Relaxed point defects in Sc2Mo3O12 (Pbcn)

Each is one defect in a periodic cell, named by the atoms that it adds and removes. Nearby atoms may have rearranged, and its site needn't be the most stable one. Unless it was free, the lattice is the bulk crystal's, which may come from another functional.

Mo in place of one Sc atom (Mo13O48Sc7, charge +3), loosely relaxed in r2SCAN:
68
Lattice="0 9.5914 0 0 0 9.6862 13.296 0 0" pbc="T T T"
O 10.202 3.091 0.111
O 9.856 7.909 0.197
Mo 1.595 2.409 0.326
Sc 5.135 7.165 0.367
O 13.075 3.035 0.68
O 7.015 7.945 0.726
O 8.533 0.785 0.922
O 11.512 5.501 0.863
Mo 11.444 3.777 1.111
O 7.474 3.553 1.222
O 12.572 8.36 1.232
Mo 8.568 8.64 1.182
O 1.219 0.937 1.49
O 5.439 5.563 1.634
O 2.202 3.383 1.836
O 4.375 8.293 1.979
Mo 6.664 4.557 2.418
Mo 0.045 9.394 2.391
O 11.107 3.466 2.794
O 8.877 8.326 2.877
O 12.151 0.8 3.167
O 7.855 5.592 3.179
O 5.861 3.541 3.618
O 0.889 8.441 3.58
Mo 1.925 3.772 3.652
Mo 4.717 8.597 3.684
O 1.841 5.491 3.934
O 4.734 0.743 3.973
O 0.41 3.044 4.062
O 6.27 7.908 4.097
Sc 11.656 2.414 4.542
Sc 8.203 7.179 4.52
O 3.157 3.076 4.644
O 3.468 7.85 4.701
O 9.857 1.671 5.035
O 10.14 6.499 4.955
Sc 5.146 2.406 5.159
Sc 1.61 7.215 5.168
O 12.939 6.597 5.511
O 7.016 1.651 5.615
O 11.527 4.088 5.701
O 8.53 8.814 5.787
Mo 8.576 0.953 6.037
Mo 11.41 5.838 5.952
O 7.424 6 6.047
O 12.58 1.262 6.086
O 5.404 3.981 6.508
O 1.232 8.842 6.544
O 4.354 1.315 6.89
O 2.223 6.063 6.864
Mo 0.063 0.297 7.299
Mo 6.618 5.023 7.261
O 8.891 1.273 7.738
O 11.095 6.175 7.66
O 7.808 3.991 8.054
O 12.178 8.901 8.099
O 5.819 6.058 8.446
Mo 4.673 1.006 8.562
O 0.882 1.403 8.554
Mo 1.912 5.773 8.554
O 4.678 8.886 8.816
O 1.825 3.935 8.925
O 6.206 1.681 9
O 0.397 6.498 8.969
Sc 11.654 7.217 9.337
Sc 8.231 2.42 9.357
O 3.148 6.482 9.533
O 3.288 1.784 9.608

F in place of one O atom (FMo12O47Sc8, charge -1, atomic moments summing to 1.8 μB), loosely relaxed in r2SCAN:
68
Lattice="0 9.5914 0 0 0 9.6862 13.296 0 0" pbc="T T T"
O 10.175 3.094 0.108
O 9.805 7.887 0.158
Sc 1.561 2.374 0.276
Sc 5.055 7.166 0.359
O 12.975 3.18 0.805
O 7.008 7.909 0.787
O 8.526 0.761 0.913
O 11.401 5.579 0.94
O 7.472 3.56 1.205
Mo 11.377 3.833 1.171
O 12.545 8.379 1.163
Mo 8.569 8.612 1.182
O 1.199 0.873 1.681
O 5.461 5.58 1.675
F 2.424 3.537 1.795
O 4.357 8.276 1.984
Mo 6.695 4.566 2.427
Mo 13.277 9.4 2.404
O 10.969 3.504 2.843
O 8.931 8.309 2.878
O 11.995 0.763 3.137
O 7.91 5.601 3.174
O 5.947 3.564 3.649
O 0.749 8.397 3.62
Mo 1.863 3.823 3.71
Mo 4.737 8.588 3.684
O 4.866 0.727 3.919
O 1.8 5.63 3.925
O 0.277 3.003 4.069
O 6.288 7.846 4.076
Sc 11.745 2.397 4.485
Sc 8.239 7.188 4.519
O 3.244 3.023 4.623
O 3.485 7.938 4.731
O 9.785 1.718 4.962
O 10.113 6.479 5.01
Sc 1.565 7.181 5.12
Sc 4.999 2.424 5.163
O 7.012 1.703 5.613
O 12.899 6.516 5.656
O 8.504 8.841 5.746
O 11.434 4.041 5.765
Mo 8.566 1 5.999
Mo 11.358 5.773 6.045
O 12.445 1.198 6.054
O 7.422 6.025 6.051
O 5.439 3.996 6.54
O 1.184 8.805 6.494
O 4.412 1.263 6.84
O 2.267 6.132 6.835
Mo 13.257 0.211 7.254
Mo 6.654 5.023 7.277
O 8.94 1.313 7.702
O 10.996 6.048 7.751
O 7.882 4.007 8.031
O 12.051 8.753 8.004
Mo 4.747 0.974 8.535
O 0.718 1.238 8.487
Mo 1.918 5.774 8.514
O 5.888 6.033 8.5
O 1.855 4.022 8.726
O 4.805 8.823 8.804
O 0.352 6.459 8.936
O 6.302 1.692 8.951
Sc 8.266 2.41 9.342
Sc 11.709 7.198 9.353
O 3.476 1.691 9.532
O 3.173 6.454 9.555

F in place of one O atom (FMo12O47Sc8, atomic moments summing to 0.9 μB), relaxed in r2SCAN:
68
Lattice="0 9.5914 0 0 0 9.6862 13.296 0 0" pbc="T T T"
O 9.806 7.887 0.102
O 10.059 3.126 0.177
Sc 1.541 2.405 0.311
Sc 5.028 7.196 0.34
O 12.873 3.077 0.677
O 7.006 7.863 0.732
O 8.483 0.73 0.906
O 11.429 5.557 0.89
Mo 8.56 8.576 1.139
Mo 11.354 3.818 1.153
O 12.531 8.339 1.172
O 7.359 3.517 1.275
O 1.195 0.807 1.64
O 5.389 5.588 1.636
O 2.193 3.575 1.885
O 4.388 8.312 2.001
Mo 6.547 4.549 2.446
Mo 0 9.349 2.394
O 8.918 8.23 2.83
O 11.06 3.507 2.859
O 12.055 0.749 3.155
O 7.737 5.562 3.255
O 5.658 3.578 3.626
Mo 1.953 3.84 3.617
O 0.801 8.348 3.602
Mo 4.729 8.66 3.694
O 4.719 0.822 3.931
O 2.032 5.574 3.945
O 0.446 2.969 4.036
O 6.302 8 4.122
Sc 11.807 2.382 4.471
Sc 8.233 7.188 4.514
O 3.504 7.943 4.726
O 10.123 6.456 4.942
O 9.869 1.718 5.021
F 3.099 3.082 5.04
Sc 5.124 2.385 5.229
Sc 1.603 7.205 5.155
O 7.045 1.713 5.539
O 12.943 6.492 5.54
O 11.492 4.036 5.718
O 8.564 8.854 5.74
Mo 8.606 1.004 6.001
O 12.533 1.221 6.037
Mo 11.393 5.773 5.962
O 7.45 6.069 6.095
O 5.46 4.013 6.499
O 1.224 8.779 6.492
O 4.38 1.287 6.828
O 2.287 6.097 6.805
Mo 0.006 0.209 7.247
Mo 6.649 5.052 7.287
O 8.894 1.326 7.708
O 11.04 6.084 7.661
O 12.072 8.785 7.997
O 7.839 4.029 8.082
Mo 4.702 0.992 8.537
O 0.786 1.212 8.459
Mo 1.917 5.775 8.495
O 5.832 6.055 8.473
O 1.848 4.032 8.724
O 4.757 8.845 8.799
O 6.255 1.702 8.948
O 0.356 6.479 8.889
Sc 11.709 7.196 9.315
Sc 8.194 2.407 9.383
O 3.454 1.712 9.541
O 3.15 6.486 9.537

F in place of one O atom (FMo24O95Sc16, charge +1), relaxed in r2SCAN:
136
Lattice="0 9.5914 9.6862 0 9.5914 -9.6862 -13.296 9.5914 0" pbc="T T T"
O -5.849 13.147 -8.476
O -7.852 15.18 -8.031
O -8.929 17.895 -7.703
Mo -6.643 14.151 -7.268
Mo -13.269 19.012 -7.289
O -2.261 13.125 -6.809
O -1.199 10.425 -6.523
O -5.437 15.179 -6.5
O -7.425 13.139 -6.059
O -12.504 17.992 -6.082
Mo -8.577 18.208 -6.007
O -11.45 15.158 -5.764
O -7.02 17.504 -5.599
O -12.894 22.281 -5.635
Sc -1.673 11.964 -5.17
Sc -5.068 16.778 -5.187
O -10.143 12.704 -4.997
O -9.824 17.493 -4.991
O -3.523 11.281 -4.715
O -3.163 16.082 -4.704
Sc -8.254 12.006 -4.516
Sc -11.725 16.808 -4.525
O -0.377 6.511 -4.107
O -6.318 11.266 -4.07
O -1.838 13.63 -3.954
O -4.817 8.826 -3.933
O -4.76 18.426 -3.933
Mo -1.928 5.79 -3.696
Mo -4.762 10.563 -3.672
O -0.78 10.86 -3.662
Mo -1.913 15.374 -3.69
O -5.871 15.631 -3.639
O -7.87 13.598 -3.193
O -12.093 18.412 -3.209
O -8.944 10.894 -2.861
O -11.026 15.706 -2.872
O -8.92 20.487 -2.861
Mo -0.004 9.848 -2.444
Mo -6.658 14.623 -2.43
O -2.273 6.101 -1.996
O -4.398 10.88 -1.981
O -2.259 15.686 -1.993
O -1.216 8.824 -1.681
O -5.452 13.594 -1.664
O -1.266 18.379 -1.718
Mo -8.587 10.584 -1.167
O -12.593 10.84 -1.245
Mo -11.377 15.399 -1.176
O -7.438 15.634 -1.218
Mo -8.564 20.183 -1.158
O -12.517 20.447 -1.236
Mo -11.372 24.98 -1.183
O -8.523 8.847 -0.904
O -11.442 13.653 -0.894
O -8.507 18.445 -0.897
O -11.44 23.241 -0.923
O -7.034 11.293 -0.76
O -12.93 16.109 -0.773
O -7.002 20.885 -0.758
O -12.924 25.7 -0.779
Sc -1.597 7.227 -0.365
Sc -5.077 12.004 -0.338
Sc -1.579 16.8 -0.34
Sc -5.046 21.593 -0.332
O -10.126 25.687 -0.16
O -9.847 11.299 -0.145
O -10.136 16.102 -0.146
O -9.813 20.895 -0.143
O -3.122 3.1 0.149
O -3.484 7.906 0.133
O -3.182 12.712 0.118
Sc -11.76 11.94 0.199
O -3.464 17.493 0.15
Sc -8.228 7.187 0.34
Sc -8.223 16.787 0.326
Sc -11.715 21.585 0.324
O -0.375 12.699 0.739
O -0.3 3.165 0.826
O -6.285 7.905 0.755
O -6.276 17.488 0.758
O -1.856 5.569 0.899
O -4.793 10.354 0.903
O -1.855 15.158 0.891
O -4.776 19.939 0.908
Mo -1.93 13.414 1.138
Mo -1.899 3.836 1.178
O -0.778 8.359 1.186
Mo -4.729 8.613 1.161
O -5.899 13.137 1.219
O -0.722 18.024 1.151
Mo -4.72 18.198 1.167
O -7.891 15.172 1.649
O -12.085 19.977 1.639
O -12.05 10.501 1.696
F -10.875 13.112 1.886
O -8.931 17.883 1.974
O -11.03 22.696 1.966
Mo -6.691 14.143 2.422
Mo -13.292 18.949 2.401
O -2.295 13.104 2.833
O -4.377 8.297 2.858
O -4.376 17.877 2.864
O -1.203 10.388 3.161
O -5.482 15.158 3.195
O -7.511 13.138 3.622
O -12.511 17.919 3.608
Mo -11.356 13.37 3.705
Mo -8.584 18.192 3.671
Mo -11.384 23.009 3.662
O -8.533 10.364 3.948
O -8.529 19.93 3.938
O -11.428 15.066 3.977
O -7.028 17.486 4.076
O -12.939 22.295 4.064
Sc -1.596 12.007 4.459
Sc -5.081 16.767 4.501
O -10.183 12.669 4.748
O -9.835 17.463 4.685
O -3.468 11.282 4.976
O -3.181 16.086 4.973
Sc -8.159 11.968 5.214
Sc -11.723 16.846 5.202
O -0.354 6.489 5.579
O -6.259 11.283 5.608
O -1.859 13.642 5.727
Mo -4.695 10.571 6.014
O -0.827 10.819 6.008
O -5.872 15.624 6.056
O -7.863 13.59 6.5
O -12.112 18.409 6.481
O -11.022 15.698 6.8
Mo -0.063 9.818 7.219
Mo -6.649 14.617 7.268
O -4.34 10.893 7.708
O -5.433 13.594 8.029
O -7.43 15.628 8.475

One interstitial F atom (FMo12O48Sc8, charge -1), relaxed in r2SCAN:
69
Lattice="0 9.5914 0 0 0 9.6862 13.296 0 0" pbc="T T T"
O 10.129 3.066 0.133
O 7.342 7.406 0.145
Sc 1.608 2.494 0.34
O 9.967 8.05 0.296
Sc 5.238 7.332 0.475
O 8.318 0.643 0.72
O 12.928 3.151 0.757
O 11.409 5.571 0.849
Mo 8.423 8.488 1.038
Mo 11.355 3.835 1.138
O 7.493 3.468 1.278
O 12.621 8.401 1.254
O 1.267 0.893 1.672
O 5.603 5.625 1.66
F 6.222 8.834 1.748
O 2.279 3.594 2.001
O 3.98 7.964 2.103
Mo 0.073 9.446 2.448
Mo 6.693 4.503 2.455
O 11.009 3.556 2.843
O 8.662 8.123 2.76
O 12.136 0.876 3.189
O 7.907 5.408 3.351
O 5.758 3.508 3.564
Mo 4.699 8.535 3.612
Mo 1.932 3.878 3.705
O 0.85 8.466 3.679
O 4.802 0.708 3.801
O 1.942 5.612 4.017
O 0.347 3.218 4.082
O 6.162 7.693 4.15
Sc 11.703 2.471 4.498
Sc 8.134 7.15 4.519
O 3.128 3.068 4.708
O 3.5 8.048 4.819
O 9.816 1.736 4.911
O 10.109 6.563 5.015
Sc 5.038 2.327 5.105
Sc 1.642 7.298 5.226
O 7.005 1.682 5.506
O 12.935 6.582 5.549
O 8.522 8.863 5.68
O 11.439 4.123 5.751
Mo 8.569 1.011 5.93
Mo 11.388 5.873 6.001
O 12.494 1.324 6.055
O 7.379 6.089 6.154
O 5.453 3.936 6.43
O 1.197 8.895 6.541
O 4.345 1.224 6.759
O 2.302 6.219 6.876
Mo 13.282 0.337 7.284
Mo 6.545 5.03 7.298
O 8.905 1.358 7.622
O 11.088 6.209 7.706
O 7.773 4.066 8.134
O 12.082 8.911 8.07
O 5.611 5.968 8.436
Mo 4.708 1.026 8.475
O 0.764 1.372 8.474
Mo 1.997 5.911 8.59
O 6.233 1.812 8.819
O 1.909 4.161 8.845
O 4.838 8.906 8.839
O 0.44 6.627 9.015
Sc 8.2 2.39 9.332
Sc 11.76 7.289 9.388
O 3.45 1.755 9.477
O 3.256 6.605 9.568
